Relaxed structures: I-4 Zr3Te(110) on Fm-3m NaCl(100)

1 cell of Zr3Te(110) on 3 of NaCl(100), with [001] along [001]; the film is strained by +3.6% and −1.7% in the plane and −0.8% along its normal. The learned potential PET-MAD placed the film on the substrate, for up to three pairs of terminations. DFT then relaxed up to 6 Å on each side of the interface, with the rest of the substrate held and the rest of the film rigid, and the same atoms of each slab alone.

The interface (21 Cl, 21 Na, 8 Te and 24 Zr atoms), relaxed in r2SCAN+rVV10:
74
Lattice="3.9255 3.9255 0 -7.8509 3.9255 0 0 0 48" pbc="T T F"
Cl -1.96 1.96 7.324
Cl -5.885 5.886 7.324
Cl -1.96 5.886 7.324
Na -7.848 3.925 7.43
Na -3.922 3.925 7.43
Na 0.003 3.925 7.43
Na -1.952 1.968 10.138
Na -5.877 5.893 10.138
Na -1.952 5.893 10.138
Cl -7.848 3.925 10.169
Cl -3.923 3.925 10.169
Cl 0.003 3.925 10.169
Na 0 0 12.936
Cl -1.963 1.963 12.936
Cl 1.963 1.963 12.936
Na -3.925 3.925 12.936
Na 0 3.925 12.936
Cl -1.963 5.888 12.936
Cl 0 0 15.712
Na -1.963 1.963 15.712
Na 1.963 1.963 15.712
Cl -3.925 3.925 15.712
Cl 0 3.925 15.712
Na -1.963 5.888 15.712
Na 0 0 18.488
Cl -1.963 1.963 18.488
Cl 1.963 1.963 18.488
Na -3.925 3.925 18.488
Na 0 3.925 18.488
Cl -1.963 5.888 18.488
Cl -3.902 3.966 21.234
Na -1.932 5.922 21.247
Cl 0.004 0.02 21.281
Na -1.991 1.938 21.264
Na 1.957 1.995 21.297
Cl -0.035 3.906 21.328
Cl -2.073 1.872 24.041
Na -3.829 4.016 23.956
Cl -1.916 6.062 23.996
Na -0.008 0.072 24.101
Cl -5.819 5.889 24.11
Na -0.138 3.797 24.346
Zr -2.481 1.443 26.798
Zr -1.62 6.458 26.801
Te -3.292 4.22 27.026
Zr -5.514 6.249 26.966
Te 0.189 0.577 27.433
Zr -0.511 3.592 28.136
Zr -3.084 6.014 29.407
Zr -3.898 2.472 29.496
Zr 2.209 4.262 29.744
Zr -6.159 5.11 29.872
Zr -0.72 3.796 31.172
Te -3.666 4.371 31.678
Te -0.096 1.151 32.209
Zr -2.055 6.697 32.349
Zr 2.385 2.59 32.626
Zr -2.896 1.745 32.829
Zr -0.527 3.331 34.402
Zr -3.602 4.702 34.621
Zr -7.301 4.164 34.913
Te -1.092 6.128 35.033
Te 2.106 2.581 35.56
Zr -2.384 1.606 36.117
Zr -5.018 4.051 37.309
Zr -1.93 4.547 37.462
Zr 0.262 2.43 37.845
Zr -4.215 7.177 37.88
Zr -2.618 1.854 39.07
Te -1.642 6.466 39.758
Zr -4.036 4.928 40.016
Zr 0.398 0.717 40.396
Zr -1.009 3.738 40.51
Te 1.895 3.175 40.655

The strained slab of I-4 Zr3Te(110) alone (8 Te and 24 Zr atoms), relaxed in r2SCAN+rVV10:
32
Lattice="3.9255 3.9255 0 -7.8509 3.9255 0 0 0 28" pbc="T T F"
Te -3.134 4.246 7.041
Zr -2.57 1.365 7.162
Zr -1.604 6.6 7.269
Zr -5.322 6.208 7.569
Te 0.183 0.734 7.777
Zr -0.539 3.622 8.527
Zr -3.89 2.523 9.823
Zr -3.081 5.973 9.75
Zr 2.193 4.305 10.117
Zr -6.177 5.13 10.28
Zr -0.767 3.837 11.543
Te -3.715 4.406 12.051
Te -0.145 1.186 12.582
Zr -2.104 6.731 12.722
Zr 2.336 2.625 13
Zr -2.945 1.779 13.202
Zr -0.576 3.365 14.775
Zr -3.652 4.736 14.995
Zr -7.351 4.199 15.286
Te -1.141 6.163 15.406
Te 2.056 2.615 15.934
Zr -2.433 1.641 16.49
Zr -5.067 4.085 17.683
Zr -1.98 4.582 17.835
Zr 0.212 2.464 18.219
Zr -4.264 7.211 18.253
Zr -2.667 1.888 19.443
Te -1.692 6.5 20.132
Zr -4.085 4.963 20.39
Zr 0.349 0.752 20.769
Zr -1.058 3.773 20.883
Te 1.845 3.21 21.028

The interface (21 Cl, 21 Na, 8 Te and 24 Zr atoms), relaxed in r2SCAN+rVV10:
74
Lattice="3.9255 3.9255 0 -7.8509 3.9255 0 0 0 48" pbc="T T F"
Cl -1.96 1.96 6.901
Cl -5.885 5.886 6.901
Cl -1.96 5.886 6.901
Na -7.848 3.925 7.007
Na -3.922 3.925 7.007
Na 0.003 3.925 7.007
Na -1.952 1.968 9.714
Cl -7.848 3.925 9.746
Cl -3.923 3.925 9.746
Cl 0.003 3.925 9.746
Na -5.877 5.893 9.714
Na -1.952 5.893 9.714
Na 0 0 12.513
Cl -1.963 1.963 12.513
Cl 1.963 1.963 12.513
Na -3.925 3.925 12.513
Na 0 3.925 12.513
Cl -1.963 5.888 12.513
Cl 0 0 15.289
Na -1.963 1.963 15.289
Na 1.963 1.963 15.289
Cl -3.925 3.925 15.289
Cl 0 3.925 15.289
Na -1.963 5.888 15.289
Na 0 0 18.064
Cl -1.963 1.963 18.064
Cl 1.963 1.963 18.064
Na -3.925 3.925 18.064
Na 0 3.925 18.064
Cl -1.963 5.888 18.064
Na -1.964 5.868 20.739
Cl -0.011 0.015 20.799
Na -1.976 1.979 20.891
Na 1.959 1.971 20.883
Cl -3.938 3.913 20.899
Cl 0.001 3.928 20.934
Cl -2.056 5.892 23.429
Na -0.051 0.082 23.473
Cl 1.953 1.99 23.708
Cl -1.889 1.916 23.816
Na -3.946 3.845 23.845
Na 0.015 3.942 24.001
Zr -2.549 6.324 25.921
Zr -1.529 1.631 26.584
Zr 1.775 1.821 26.749
Zr -3.913 3.702 27.379
Zr -0.577 4.509 27.393
Zr -2.917 7.184 28.561
Te 1.964 3.784 28.943
Zr -0.386 2.223 29.692
Te -2.345 4.557 29.714
Zr -3.729 1.979 30.029
Zr -5.172 5.111 30.25
Zr -2.8 6.672 31.797
Zr 1.975 4.118 32.017
Zr -1.724 3.58 32.309
Te 0.56 1.619 32.429
Te -0.168 5.922 32.956
Zr -4.657 4.948 33.512
Zr 0.604 3.431 34.745
Zr 3.679 3.886 34.844
Zr -2.036 5.658 35.155
Zr -2.492 2.597 35.27
Zr -4.928 5.19 36.511
Te -0.058 1.839 37.01
Te -4.334 2.533 37.577
Zr 1.562 4.161 37.768
Zr -1.852 3.956 38.076
Zr -3.178 7.097 38.211
Zr -4.562 4.756 39.576
Zr 0.006 2.109 39.845
Zr 0.121 5.37 40.175
Te 2.547 3.52 40.561
Te -2.166 3.729 41.109

The strained slab of I-4 Zr3Te(110) alone (8 Te and 24 Zr atoms), relaxed in r2SCAN+rVV10:
32
Lattice="3.9255 3.9255 0 -7.8509 3.9255 0 0 0 28.8" pbc="T T F"
Zr -2.851 6.685 6.75
Zr -1.095 1.252 7.63
Zr -5.967 5.731 7.913
Zr -3.897 3.663 8.168
Zr -0.594 4.537 8.204
Zr -2.873 7.1 9.486
Te 2.041 3.764 10.008
Zr -0.338 2.239 10.579
Te -2.325 4.47 10.579
Zr -3.742 1.934 10.899
Zr -5.108 5.048 11.209
Zr -2.767 6.625 12.71
Zr 2.008 4.071 12.93
Zr -1.691 3.533 13.222
Te 0.593 1.571 13.342
Te -0.135 5.875 13.869
Zr -4.624 4.901 14.425
Zr 0.637 3.383 15.658
Zr 3.712 3.838 15.757
Zr -2.004 5.611 16.068
Zr -2.459 2.55 16.183
Zr -4.896 5.143 17.424
Te -0.025 1.792 17.923
Te -4.301 2.485 18.489
Zr 1.595 4.114 18.681
Zr -1.819 3.909 18.989
Zr -3.145 7.049 19.124
Zr -4.53 4.709 20.489
Zr 0.039 2.062 20.758
Zr 0.154 5.322 21.089
Te 2.579 3.472 21.474
Te -2.133 3.682 22.022

The interface (21 Cl, 21 Na, 8 Te and 24 Zr atoms), relaxed in r2SCAN+rVV10:
74
Lattice="3.9255 3.9255 0 -7.8509 3.9255 0 0 0 48" pbc="T T F"
Cl -1.96 1.96 6.815
Cl -5.885 5.886 6.815
Cl -1.96 5.886 6.815
Na -7.848 3.925 6.921
Na -3.922 3.925 6.921
Na 0.003 3.925 6.921
Na -1.952 1.968 9.629
Na -5.877 5.893 9.629
Na -1.952 5.893 9.629
Cl -7.848 3.925 9.66
Cl -3.923 3.925 9.66
Cl 0.003 3.925 9.66
Na 0 0 12.427
Cl -1.963 1.963 12.427
Cl 1.963 1.963 12.427
Na -3.925 3.925 12.427
Na 0 3.925 12.427
Cl -1.963 5.888 12.427
Cl 0 0 15.203
Na -1.963 1.963 15.203
Na 1.963 1.963 15.203
Cl -3.925 3.925 15.203
Cl 0 3.925 15.203
Na -1.963 5.888 15.203
Na 0 0 17.979
Cl -1.963 1.963 17.979
Cl 1.963 1.963 17.979
Na -3.925 3.925 17.979
Na 0 3.925 17.979
Cl -1.963 5.888 17.979
Na -1.94 5.855 20.733
Cl -0.011 0.015 20.763
Na -1.972 1.976 20.825
Cl -3.91 3.898 20.78
Cl 0.066 3.863 20.775
Na -5.829 5.835 20.805
Cl -1.918 5.8 23.373
Na 0.014 3.913 23.502
Na -3.83 7.763 23.456
Cl -5.867 5.892 23.823
Cl -1.841 1.855 23.886
Na -3.905 3.81 24.086
Te -3.309 7.35 26.407
Te -0.252 4.22 26.537
Zr 1.87 2.128 26.685
Zr -1.61 1.611 26.834
Zr -2.908 4.673 27.667
Zr -4.833 2.638 28.588
Zr -0.014 0.2 29.123
Zr 0.378 3.541 29.315
Te -5.266 5.465 29.408
Te -2.139 2.135 29.756
Zr -2.705 4.92 30.648
Zr 2.609 3.416 31.734
Zr -6.092 3.871 31.833
Zr -0.032 5.644 32.145
Zr -0.487 2.582 32.259
Zr -2.922 5.166 33.482
Te -5.897 5.736 34.04
Te -2.327 2.516 34.571
Zr -0.361 0.21 34.711
Zr 0.153 3.955 34.988
Zr -5.127 3.109 35.191
Zr -2.72 4.637 36.741
Zr 2.015 2.046 36.979
Zr -1.629 1.551 37.322
Te -3.341 7.422 37.349
Te -0.062 3.895 37.916
Zr -4.621 2.918 38.394
Zr 0.647 1.377 39.698
Zr -4.108 5.813 39.719
Zr -2.042 3.675 39.997
Zr 1.3 4.737 40.291
Zr -5.001 2.962 41.133

The strained slab of I-4 Zr3Te(110) alone (8 Te and 24 Zr atoms), relaxed in r2SCAN+rVV10:
32
Lattice="3.9255 3.9255 0 -7.8509 3.9255 0 0 0 28.8" pbc="T T F"
Te -4.038 7.494 6.784
Te -0.319 4.389 7.307
Zr 1.581 1.887 7.707
Zr -1.762 1.884 8.017
Zr -3.035 5.073 8.341
Zr -4.606 2.576 9.643
Zr -7.748 3.909 9.812
Zr 0.315 3.437 10.094
Te -5.252 5.36 10.348
Te -1.979 1.787 10.872
Zr -2.56 4.763 11.387
Zr 2.707 3.273 12.625
Zr -5.994 3.728 12.724
Zr 0.067 5.501 13.035
Zr -0.389 2.44 13.15
Zr -2.824 5.024 14.373
Te -5.799 5.593 14.93
Te -2.229 2.373 15.462
Zr 3.662 3.993 15.602
Zr 0.252 3.812 15.879
Zr -5.029 2.966 16.081
Zr -2.622 4.494 17.631
Zr -5.738 5.829 17.87
Zr -1.531 1.409 18.213
Te -3.243 7.279 18.24
Te 0.037 3.753 18.807
Zr -4.523 2.775 19.284
Zr 0.745 1.234 20.588
Zr -4.01 5.671 20.61
Zr -1.944 3.532 20.888
Zr 1.399 4.595 21.182
Zr -4.903 2.82 22.023
